Relaxed structures from a DFT study of an O vacancy near the interface of SiO2 on the polar faces of GaN

They can include metastable forms and reference structures, such as a clean host or a free molecule. Learned potentials proposed many of the starting structures, and made any amorphous part.

A periodic cell (Ga79H6N75O72Si33), relaxed in r2SCAN:
265
Lattice="11.4786 0 0 -0.4415 11.4701 0 0.483 -0.349 25.1699" pbc="T T T"
N 8.439 7.253 0.48
N 9.408 4.213 0.665
N 6.259 4.924 0.735
N 3.232 5.778 0.702
N 0.142 6.52 0.699
N 5.389 8.063 0.656
N 4.608 11.134 0.657
N 1.931 0.383 0.78
N 10.361 1.196 0.846
N 1.044 3.468 0.805
N 10.741 9.58 0.805
N 7.227 1.96 0.887
N 2.363 8.8 0.862
N 7.724 10.389 0.852
N 4.134 2.726 0.984
Ga 8.036 5.462 1.246
Ga 10.265 7.761 1.25
Ga 11.154 4.761 1.329
Ga 7.189 8.582 1.329
Ga 4.062 9.37 1.347
Ga 6.769 0.154 1.411
Ga 3.723 0.882 1.391
Ga 0.628 1.67 1.434
Ga 9.025 2.449 1.396
Ga 2.792 4.016 1.421
Ga 5.006 6.245 1.371
Ga 1.889 7.087 1.384
Ga 1.078 10.031 1.379
Ga 5.905 3.217 1.516
Ga 9.483 10.901 1.468
N 8.075 5.512 3.238
N 10.263 7.788 3.24
N 11.163 4.734 3.292
N 4.997 6.279 3.312
N 7.199 8.551 3.277
N 4.144 9.343 3.332
N 1.012 10.096 3.348
N 6.767 0.148 3.362
N 3.686 0.899 3.356
N 0.611 1.686 3.369
N 8.979 2.449 3.355
N 5.888 3.211 3.431
N 2.787 3.99 3.355
N 1.897 7.015 3.354
N 9.43 10.86 3.397
Ga 9.393 4.25 3.942
Ga 0.118 6.522 3.935
Ga 8.519 7.275 3.931
Ga 2.359 8.824 3.935
Ga 1.916 0.389 3.991
Ga 10.315 1.183 4
Ga 7.218 1.925 4.004
Ga 4.101 2.693 4
Ga 1.015 3.481 3.973
Ga 6.331 5.017 3.974
Ga 3.234 5.77 3.982
Ga 5.437 8.061 3.968
Ga 10.745 9.556 3.965
Ga 7.65 10.335 3.969
Ga 4.567 11.104 4.007
N 1.902 0.395 5.94
N 7.19 1.927 5.942
N 1.006 3.467 5.913
N 9.382 4.25 5.899
N 6.317 5.01 5.924
N 3.247 5.762 5.922
N 0.124 6.524 5.901
N 8.512 7.283 5.898
N 5.443 8.05 5.93
N 2.358 8.835 5.914
N 10.747 9.561 5.918
N 7.646 10.33 5.927
N 10.3 1.171 5.953
N 4.089 2.702 5.952
N 4.559 11.107 5.961
Ga 8.955 2.459 6.533
Ga 11.155 4.731 6.534
Ga 1.914 7.043 6.51
Ga 9.423 10.831 6.55
Ga 6.772 0.14 6.577
Ga 3.659 0.906 6.57
Ga 0.601 1.683 6.571
Ga 5.871 3.224 6.554
Ga 2.757 3.996 6.561
Ga 8.066 5.513 6.588
Ga 4.999 6.272 6.592
Ga 10.272 7.795 6.55
Ga 7.203 8.554 6.583
Ga 4.119 9.316 6.583
Ga 1.023 10.085 6.58
N 1.933 7.044 8.442
N 6.774 0.139 8.534
N 3.647 0.904 8.52
N 0.609 1.671 8.53
N 8.929 2.454 8.464
N 5.851 3.229 8.504
N 2.72 4.009 8.502
N 11.145 4.712 8.479
N 10.265 7.798 8.503
N 7.206 8.558 8.548
N 9.438 10.816 8.501
N 8.04 5.507 8.557
N 4.997 6.27 8.552
N 4.133 9.314 8.56
N 1.02 10.093 8.562
Ga 10.273 1.176 9.025
Ga 0.163 6.519 9.007
Ga 7.171 1.949 9.133
Ga 4.055 2.731 9.067
Ga 9.378 4.219 9.136
Ga 2.339 8.795 9.149
Ga 4.552 11.132 9.128
Ga 1.91 0.397 9.232
Ga 0.98 3.461 9.193
Ga 6.271 4.983 9.246
Ga 3.218 5.772 9.183
Ga 8.516 7.281 9.206
Ga 5.466 8.027 9.215
Ga 10.75 9.545 9.211
Ga 7.681 10.342 9.178
N 10.235 1.184 10.904
N 3.987 2.76 10.95
N 0.222 6.519 10.875
N 7.126 1.954 11.083
N 9.355 4.202 11.077
N 3.226 5.766 11.107
N 2.374 8.798 11.102
N 7.741 10.365 11.127
N 4.535 11.151 11.109
N 0.901 3.432 11.218
N 8.509 7.265 11.184
N 5.485 8.048 11.237
N 10.788 9.485 11.249
N 1.927 0.405 11.297
N 6.213 4.955 11.261
Ga 4.131 9.342 11.485
Ga 11.103 4.843 11.615
Ga 6.798 0.158 11.705
Ga 3.749 1.046 11.741
Ga 0.437 1.576 11.705
Ga 8.919 2.412 11.676
Ga 5.72 3.117 11.723
Ga 10.348 7.596 11.674
Ga 9.537 10.904 11.69
Ga 2.721 4 11.795
Ga 8.014 5.447 11.773
Ga 1.893 6.997 11.793
Ga 7.27 8.613 11.891
Ga 1.09 10.03 11.92
Ga 4.909 6.267 11.97
O 10.619 6.039 13.069
O 10.934 0.306 13.204
O 4.88 2.02 13.196
H 2.74 3.936 13.317
H 1.675 6.921 13.3
O 8.906 1.967 13.436
O 6.18 11.279 13.441
O 8.162 5.303 13.565
O 7.395 8.915 13.69
O 1.417 9.739 13.671
O 4.768 6.384 13.798
Si 9.585 5.571 14.248
Si 9.792 0.906 14.262
Si 7.049 10.332 14.405
Si 4.938 2.403 14.796
O 8.465 11.103 14.765
O 6.02 3.632 14.862
O 3.11 8.06 14.945
Si 2.345 9.485 14.947
O 3.516 10.627 14.931
O 10.109 4.232 14.959
Si 3.887 6.655 15.126
O 3.475 2.873 15.299
O 2.781 5.455 15.304
O 9.595 6.809 15.293
O 10.539 1.659 15.483
O 5.413 1.18 15.731
O 0.945 3.471 15.658
O 6.064 10.209 15.704
Si 10.857 3.187 15.931
Si 2.46 3.984 15.895
O 7.312 5.847 16.027
Si 4.705 11.06 15.954
Si 6.736 4.313 16.152
O 1.498 9.595 16.309
Si 8.47 6.941 16.433
O 4.721 6.752 16.557
O 8.146 8.522 16.639
O 7.876 3.303 16.682
O 10.448 9.898 16.831
O 5.583 4.412 17.295
O 10.317 3.345 17.471
O 2.607 4.048 17.48
Si 0.432 9.585 17.492
Si 8.971 9.66 17.465
O 4.183 10.785 17.46
O 8.044 10.972 17.659
Si 5.199 5.889 17.866
O 9.043 6.473 17.873
Si 8.78 3.199 18.033
O 0.418 8.126 18.229
O 0.853 10.744 18.563
O 6.523 6.395 18.708
O 8.514 1.815 18.804
Si 2.653 4.809 18.882
O 3.983 5.748 18.922
Si 4.818 -0.197 18.989
Si 7.947 0.315 18.97
O 9.332 9.21 18.988
O 6.357 0.261 19.13
O 8.309 4.35 19.084
O 1.34 5.735 19.107
Si 8.067 5.954 19.061
O 3.929 1.137 19.249
Si 0.897 7.242 19.5
O 2.741 3.601 19.93
O 3.964 10.016 19.966
Si 1.152 -0.223 20.108
O 2.241 7.943 20.075
Si 3.076 2.067 20.278
Si 9.37 10.109 20.345
O 8.09 11.086 20.318
O 1.642 1.294 20.374
O 8.537 6.603 20.458
O 10.64 11.088 20.511
O 11.173 7.136 20.611
Si 2.833 9.237 20.857
O 1.601 10.285 21.057
Si 9.71 7.37 21.271
O 9.397 8.948 21.452
O 3.976 2.256 21.605
O 5.328 0.119 22.376
Si 4.808 1.572 22.791
O 9.601 6.827 22.821
Si 2.737 8.527 23.132
O 1.389 7.676 23.345
O 5.492 9.03 23.325
O 1.182 0.565 23.526
O 5.977 2.408 23.54
O 11.062 4.733 23.512
O 5.001 4.822 23.467
O 2.328 5.032 23.545
O 10.022 2.28 23.558
O 8.389 4.394 23.602
O 6.894 6.632 23.619
O 4.042 7.16 23.74
O 7.709 -0.206 23.837
O 8.137 8.691 23.815
O 2.643 10.043 23.785
O 9.832 10.638 23.781
Ga 5.513 10.762 23.849
O 3.662 1.204 23.939
Ga 0.812 5.997 23.914
Si 8.463 7.119 23.928
Ga 10.949 0.824 24.045
Si 9.854 3.81 24.007
Ga 6.608 4.117 23.956
Si 3.729 5.49 24.099
Si 5.673 7.66 24.073
Si 2.532 0.067 24.188
Si 8.377 10.212 24.253
H 7.662 1.562 25.033
H 1.572 3.126 24.951
H 11.194 9.338 24.957
H 4.683 2.371 25.138

A periodic cell (Ga79H6N75O72Si33, charge +2), relaxed in r2SCAN:
265
Lattice="11.4786 0 0 -0.4415 11.4701 0 0.483 -0.349 25.1699" pbc="T T T"
N 11.076 9.338 0.392
N 8.433 7.185 0.471
N 4.548 11.044 0.597
N 9.36 4.141 0.667
N 6.234 4.845 0.733
N 3.193 5.682 0.735
N 0.108 6.384 0.711
N 5.357 7.979 0.655
N 2.169 8.758 0.708
N 1.874 0.396 0.809
N 1 3.41 0.833
N 7.713 10.295 0.837
N 10.315 1.163 0.881
N 7.175 1.871 0.884
N 4.098 2.673 0.959
Ga 10.256 7.674 1.175
Ga 4.019 9.284 1.245
Ga 7.997 5.401 1.253
Ga 7.147 8.486 1.326
Ga 6.695 0.07 1.385
Ga 3.706 0.843 1.359
Ga 8.942 2.42 1.427
Ga 11.098 4.665 1.372
Ga 4.972 6.16 1.368
Ga 1.845 6.938 1.389
Ga 0.577 1.662 1.494
Ga 5.864 3.152 1.522
Ga 2.754 3.942 1.45
Ga 1.02 10.141 1.546
Ga 9.281 11.011 1.575
N 8.046 5.465 3.236
N 10.237 7.771 3.176
N 4.058 9.278 3.237
N 6.725 0.082 3.336
N 3.651 0.852 3.332
N 11.122 4.684 3.317
N 4.964 6.221 3.308
N 1.869 6.986 3.326
N 7.157 8.5 3.268
N 0.569 1.645 3.408
N 8.935 2.398 3.371
N 5.854 3.157 3.431
N 2.75 3.935 3.376
N 0.977 10.062 3.406
N 9.393 10.816 3.424
Ga 0.079 6.486 3.925
Ga 8.49 7.232 3.919
Ga 5.384 8.008 3.941
Ga 1.898 0.383 4.04
Ga 7.17 1.866 4.015
Ga 4.073 2.645 4.016
Ga 0.983 3.447 4.011
Ga 9.35 4.207 3.969
Ga 6.3 4.968 3.981
Ga 3.208 5.718 3.985
Ga 2.332 8.765 3.979
Ga 10.696 9.495 3.993
Ga 7.585 10.269 3.994
Ga 4.515 11.04 3.979
Ga 10.282 1.163 4.054
N 7.161 1.886 5.943
N 0.98 3.436 5.934
N 9.354 4.215 5.909
N 6.292 4.977 5.922
N 3.218 5.731 5.916
N 0.098 6.498 5.884
N 8.494 7.252 5.88
N 5.408 8.022 5.903
N 2.333 8.802 5.92
N 10.72 9.529 5.92
N 7.619 10.296 5.929
N 4.528 11.061 5.933
N 1.88 0.364 5.962
N 10.273 1.137 5.978
N 4.065 2.664 5.958
Ga 11.128 4.704 6.546
Ga 1.889 7.007 6.522
Ga 6.738 0.104 6.583
Ga 3.645 0.869 6.587
Ga 0.578 1.656 6.603
Ga 8.921 2.429 6.553
Ga 5.848 3.193 6.564
Ga 2.736 3.964 6.574
Ga 8.041 5.484 6.593
Ga 4.974 6.243 6.59
Ga 10.246 7.761 6.562
Ga 7.174 8.514 6.579
Ga 4.099 9.283 6.598
Ga 0.997 10.054 6.603
Ga 9.394 10.796 6.571
N 1.923 7.026 8.444
N 6.757 0.117 8.532
N 3.637 0.879 8.527
N 0.595 1.65 8.544
N 8.915 2.436 8.472
N 5.838 3.21 8.506
N 2.706 3.99 8.506
N 11.132 4.693 8.483
N 4.983 6.252 8.546
N 10.252 7.778 8.503
N 7.191 8.534 8.536
N 9.426 10.793 8.508
N 8.027 5.489 8.552
N 4.118 9.295 8.565
N 1.005 10.069 8.57
Ga 10.256 1.156 9.037
Ga 0.153 6.5 9.009
Ga 7.159 1.929 9.14
Ga 4.041 2.712 9.069
Ga 9.363 4.204 9.145
Ga 4.541 11.111 9.145
Ga 1.897 0.376 9.247
Ga 0.968 3.442 9.209
Ga 6.263 4.968 9.247
Ga 3.207 5.752 9.19
Ga 8.503 7.261 9.211
Ga 5.456 8.007 9.219
Ga 2.326 8.774 9.168
Ga 10.737 9.523 9.227
Ga 7.666 10.318 9.178
N 10.227 1.175 10.91
N 3.98 2.755 10.948
N 0.23 6.514 10.868
N 7.128 1.949 11.082
N 9.353 4.2 11.085
N 3.225 5.756 11.112
N 2.371 8.794 11.122
N 7.739 10.354 11.12
N 4.538 11.143 11.129
N 0.898 3.42 11.226
N 8.51 7.256 11.18
N 5.489 8.045 11.236
N 1.924 0.396 11.295
N 6.221 4.954 11.259
N 10.787 9.479 11.266
Ga 4.131 9.331 11.498
Ga 11.107 4.837 11.608
Ga 6.804 0.155 11.702
Ga 3.741 1.042 11.722
Ga 0.429 1.565 11.732
Ga 8.919 2.409 11.681
Ga 5.722 3.121 11.712
Ga 10.351 7.585 11.677
Ga 9.536 10.901 11.687
Ga 2.716 3.99 11.807
Ga 8.018 5.443 11.792
Ga 1.892 6.986 11.801
Ga 7.28 8.605 11.89
Ga 1.089 10.031 11.939
Ga 4.913 6.263 11.957
O 10.644 6.063 13.047
O 11.001 0.362 13.196
O 4.918 2.115 13.192
H 2.727 3.936 13.335
H 1.679 6.926 13.311
O 6.708 -0.163 13.449
O 8.954 2.001 13.451
O 8.199 5.344 13.59
O 7.475 8.931 13.683
O 1.406 9.801 13.713
O 4.793 6.415 13.781
Si 9.639 5.598 14.243
Si 9.862 0.953 14.264
Si 7.151 10.352 14.394
Si 5.021 2.527 14.774
O 6.086 3.766 14.842
O 3.611 10.689 14.806
O 8.571 11.117 14.758
O 10.192 4.255 14.924
O 3.149 8.123 14.903
Si 2.428 9.561 14.911
Si 3.937 6.723 15.111
O 9.71 6.833 15.294
O 3.577 2.957 15.366
O 2.845 5.528 15.373
O 10.606 1.702 15.495
O 5.565 1.276 15.625
O 1.027 3.511 15.689
O 6.154 10.258 15.693
Si 4.815 11.167 15.8
Si 10.932 3.236 15.925
Si 2.531 4.048 15.946
O 7.391 5.982 16.033
Si 6.802 4.445 16.13
Si 8.586 7.042 16.417
O 1.678 9.696 16.362
O 4.802 6.9 16.512
O 8.37 8.658 16.569
O 7.93 3.427 16.678
O 10.656 10.115 17.013
O 5.639 4.552 17.268
O 4.213 11.009 17.292
O 10.381 3.439 17.458
O 2.632 4.111 17.547
Si 0.602 9.547 17.506
Si 9.11 9.78 17.473
O 8.193 11.094 17.648
Si 5.273 6.04 17.82
O 9.117 6.605 17.882
Si 8.844 3.325 18.019
O 0.494 8.072 18.164
O 6.584 6.54 18.673
Si 4.907 0.048 18.784
O 8.602 1.938 18.809
Si 8.049 0.438 18.936
Si 2.775 4.923 18.911
O 4.039 5.933 18.862
O 1.27 10.454 18.866
O 6.448 0.39 19.024
Si 8.111 6.078 19.043
O 9.383 9.262 18.996
O 4.011 1.352 19.131
O 8.37 4.476 19.07
O 1.45 5.802 19.24
Si 0.905 7.273 19.532
O 3.936 10.217 19.661
O 2.978 3.776 20.016
Si 2.481 9.727 20.036
O 2.153 8.181 20.123
Si 1.19 0.005 20.235
O 1.67 1.519 20.194
Si 3.188 2.209 20.24
Si 9.395 10.166 20.338
O 8.145 11.175 20.297
O 10.688 11.181 20.42
O 8.534 6.736 20.452
O 11.17 7.193 20.599
O 1.771 10.631 21.18
Si 9.72 7.429 21.291
O 9.488 9.037 21.476
O 3.988 2.146 21.624
O 5.316 -0.026 22.308
Si 4.838 1.425 22.781
O 9.619 6.786 22.797
O 5.529 8.887 23.322
O 1.163 7.495 23.446
O 6.059 2.178 23.541
O 4.884 4.389 23.535
O 11.008 4.54 23.467
O 1.109 0.874 23.597
O 9.792 2.157 23.592
O 8.339 4.356 23.601
O 2.302 4.871 23.586
O 6.905 6.511 23.63
O 7.728 -0.318 23.807
O 4.189 6.836 23.782
O 8.179 8.596 23.792
O 2.022 10.016 23.78
Ga 5.533 10.615 23.758
O 3.68 1.021 23.921
Ga 0.761 5.755 23.923
Si 8.456 7.012 23.906
O 9.883 10.559 23.867
Si 9.764 3.706 24.01
Ga 6.58 3.952 23.952
Si 5.639 7.502 24.045
Ga 10.854 0.819 24.084
Si 3.735 5.308 24.101
Si 2.376 0.124 24.202
Si 8.389 10.107 24.235
Si 1.586 8.62 24.467
H 10.948 9.522 24.912
H 7.614 1.496 25.027
H 1.524 3.05 24.979
H 4.644 2.353 25.113

A periodic cell (Ga79H6N75O72Si33, charge +1, net moment 1 μB), relaxed in r2SCAN:
265
Lattice="11.4786 0 0 -0.4415 11.4701 0 0.483 -0.349 25.1699" pbc="T T T"
N 8.411 7.202 0.477
N 9.367 4.147 0.648
N 4.565 11.064 0.621
N 1.901 0.296 0.745
N 6.222 4.87 0.719
N 3.189 5.711 0.719
N 0.091 6.427 0.738
N 5.351 8.005 0.657
N 2.279 8.725 0.74
N 10.334 1.135 0.845
N 1.01 3.399 0.801
N 10.698 9.513 0.81
N 7.687 10.336 0.843
N 7.189 1.901 0.869
N 4.099 2.663 0.955
Ga 8.002 5.401 1.252
Ga 10.219 7.691 1.279
Ga 7.168 8.53 1.345
Ga 6.731 0.101 1.406
Ga 3.694 0.827 1.379
Ga 0.6 1.606 1.438
Ga 8.985 2.387 1.403
Ga 2.757 3.934 1.439
Ga 11.102 4.665 1.367
Ga 4.979 6.176 1.386
Ga 1.823 6.943 1.441
Ga 4.074 9.328 1.359
Ga 0.982 10.018 1.438
Ga 5.871 3.16 1.51
Ga 9.436 10.848 1.483
N 8.047 5.461 3.228
N 10.232 7.736 3.247
N 6.731 0.094 3.344
N 3.654 0.848 3.33
N 8.949 2.396 3.346
N 11.134 4.674 3.306
N 4.967 6.228 3.307
N 1.871 6.981 3.347
N 7.166 8.503 3.274
N 4.083 9.284 3.29
N 0.994 10.031 3.342
N 0.588 1.626 3.359
N 5.858 3.161 3.415
N 2.757 3.939 3.355
N 9.402 10.808 3.395
Ga 1.896 0.345 4.009
Ga 10.287 1.134 4.013
Ga 7.186 1.875 4.011
Ga 4.077 2.642 4.012
Ga 0.988 3.422 3.994
Ga 9.358 4.196 3.961
Ga 6.305 4.964 3.987
Ga 3.213 5.714 4
Ga 0.079 6.467 3.962
Ga 8.484 7.223 3.951
Ga 5.406 8.008 3.974
Ga 2.329 8.773 3.994
Ga 10.706 9.502 3.989
Ga 7.618 10.289 3.985
Ga 4.533 11.059 4.006
N 1.882 0.35 5.935
N 10.28 1.133 5.948
N 7.167 1.888 5.934
N 4.068 2.659 5.947
N 0.985 3.424 5.915
N 9.359 4.212 5.899
N 6.295 4.974 5.92
N 3.224 5.724 5.917
N 0.106 6.485 5.903
N 8.49 7.245 5.897
N 5.416 8.014 5.911
N 2.337 8.794 5.92
N 10.729 9.522 5.917
N 7.624 10.293 5.922
N 4.534 11.063 5.937
Ga 8.932 2.421 6.546
Ga 1.898 7.003 6.54
Ga 6.745 0.102 6.588
Ga 3.642 0.861 6.588
Ga 0.58 1.642 6.588
Ga 5.85 3.188 6.569
Ga 2.737 3.955 6.577
Ga 11.134 4.689 6.553
Ga 8.043 5.476 6.605
Ga 4.979 6.24 6.611
Ga 10.25 7.758 6.569
Ga 7.176 8.518 6.597
Ga 4.103 9.28 6.606
Ga 1.002 10.046 6.61
Ga 9.401 10.793 6.565
N 1.928 7.022 8.449
N 6.756 0.112 8.524
N 3.636 0.869 8.52
N 0.593 1.644 8.53
N 8.917 2.432 8.464
N 5.836 3.208 8.505
N 2.706 3.981 8.503
N 11.133 4.686 8.484
N 10.253 7.772 8.506
N 7.187 8.532 8.54
N 4.122 9.286 8.539
N 9.43 10.789 8.5
N 8.027 5.483 8.557
N 4.983 6.251 8.551
N 1.011 10.06 8.563
Ga 10.256 1.149 9.036
Ga 0.16 6.498 9.015
Ga 7.157 1.921 9.138
Ga 4.041 2.699 9.071
Ga 1.894 0.364 9.239
Ga 0.969 3.432 9.21
Ga 9.363 4.198 9.152
Ga 3.21 5.747 9.198
Ga 8.497 7.261 9.218
Ga 2.354 8.776 9.2
Ga 10.745 9.52 9.227
Ga 7.665 10.316 9.176
Ga 4.538 11.077 9.171
Ga 6.257 4.97 9.26
Ga 5.437 8.023 9.264
N 10.223 1.17 10.909
N 3.974 2.746 10.95
N 0.227 6.503 10.873
N 7.132 1.95 11.074
N 9.352 4.197 11.091
N 3.225 5.744 11.117
N 2.379 8.786 11.11
N 7.734 10.353 11.114
N 4.54 11.13 11.108
N 0.895 3.41 11.224
N 8.515 7.254 11.186
N 5.493 8.033 11.219
N 1.912 0.384 11.28
N 6.218 4.948 11.267
N 10.785 9.479 11.261
Ga 11.108 4.832 11.611
Ga 6.777 0.146 11.677
Ga 3.742 1.005 11.667
Ga 0.428 1.553 11.726
Ga 8.914 2.403 11.681
Ga 5.721 3.116 11.711
Ga 10.353 7.588 11.666
Ga 9.528 10.891 11.684
Ga 2.716 3.985 11.809
Ga 8.014 5.445 11.793
Ga 1.904 7.006 11.791
Ga 7.251 8.601 11.876
Ga 4.126 9.326 11.89
Ga 1.112 10.002 11.922
Ga 4.916 6.291 11.95
O 10.65 6.056 13.061
O 10.984 0.359 13.203
O 4.936 2.158 13.204
H 2.696 3.929 13.338
H 1.691 6.912 13.303
O 6.754 -0.066 13.447
O 8.976 2.038 13.463
O 8.192 5.364 13.599
O 7.474 8.977 13.667
O 1.361 9.799 13.723
O 4.762 6.44 13.79
Si 9.632 5.613 14.248
Si 9.857 0.965 14.269
Si 7.141 10.395 14.377
Si 5.022 2.554 14.777
O 8.56 11.144 14.799
O 6.081 3.796 14.872
Si 2.401 9.587 14.908
O 3.551 10.749 14.855
O 10.169 4.282 14.966
O 3.11 8.146 15.002
Si 3.915 6.749 15.118
O 9.694 6.856 15.3
O 3.577 2.981 15.376
O 2.821 5.551 15.38
O 10.602 1.713 15.507
O 5.552 1.305 15.646
O 1.017 3.522 15.689
O 6.123 10.279 15.664
Si 4.794 11.196 15.8
Si 10.923 3.246 15.932
Si 2.519 4.066 15.933
O 7.38 5.998 16.062
Si 6.798 4.459 16.157
Si 8.573 7.065 16.422
O 1.625 9.749 16.362
O 4.791 6.892 16.529
O 8.34 8.679 16.577
O 7.93 3.44 16.697
O 10.601 10.173 17.037
O 5.646 4.555 17.312
O 4.23 11.026 17.312
O 10.386 3.443 17.478
O 2.615 4.132 17.54
Si 0.552 9.596 17.498
Si 9.054 9.817 17.477
O 8.113 11.114 17.667
Si 5.26 6.045 17.837
O 9.101 6.639 17.896
Si 8.848 3.341 18.031
O 0.437 8.124 18.168
O 6.565 6.552 18.704
Si 4.877 0.098 18.792
O 8.6 1.96 18.832
Si 2.736 4.953 18.894
O 4.02 5.939 18.882
O 1.234 10.49 18.877
Si 8.005 0.476 18.957
O 9.324 9.295 19.002
O 6.405 0.477 19.073
O 3.947 1.388 19.117
O 8.374 4.496 19.079
Si 8.1 6.095 19.05
O 1.413 5.846 19.209
Si 0.871 7.314 19.516
O 3.905 10.271 19.68
O 2.883 3.806 20.011
Si 2.446 9.761 20.007
O 2.142 8.206 20.094
O 1.619 1.528 20.226
Si 3.122 2.242 20.224
O 8.537 -0.266 20.316
Si 1.145 0.012 20.274
Si 9.343 10.193 20.347
O 11.084 -0.276 20.434
O 8.528 6.734 20.47
O 11.163 7.24 20.619
O 1.735 10.616 21.191
Si 9.699 7.462 21.296
O 9.432 9.058 21.474
O 3.933 2.205 21.602
O 5.351 0.086 22.328
Si 4.784 1.51 22.769
O 9.608 6.86 22.823
O 5.47 8.948 23.304
O 1.151 0.435 23.484
O 10.019 2.212 23.535
O 5.895 2.4 23.532
O 10.997 4.674 23.473
O 4.983 4.875 23.457
O 8.351 4.318 23.572
O 2.286 4.973 23.553
O 6.886 6.578 23.623
O 1.324 7.615 23.577
O 2.659 9.91 23.737
O 7.681 -0.255 23.82
O 8.091 8.651 23.803
O 9.805 10.582 23.786
Ga 5.494 10.689 23.796
O 3.639 1.082 23.897
Ga 6.57 4.091 23.947
Si 8.451 7.089 23.932
O 3.941 7.155 23.865
Si 9.809 3.735 23.995
Ga 0.741 5.878 23.967
Ga 10.932 0.761 24.065
Si 3.679 5.426 24.126
Si 5.67 7.604 24.08
Si 2.51 -0.045 24.151
Si 2.606 8.34 24.174
Si 8.346 10.167 24.253
H 1.535 3.064 24.949
H 7.63 1.507 25.015
H 11.136 9.277 24.962
H 4.66 2.325 25.11
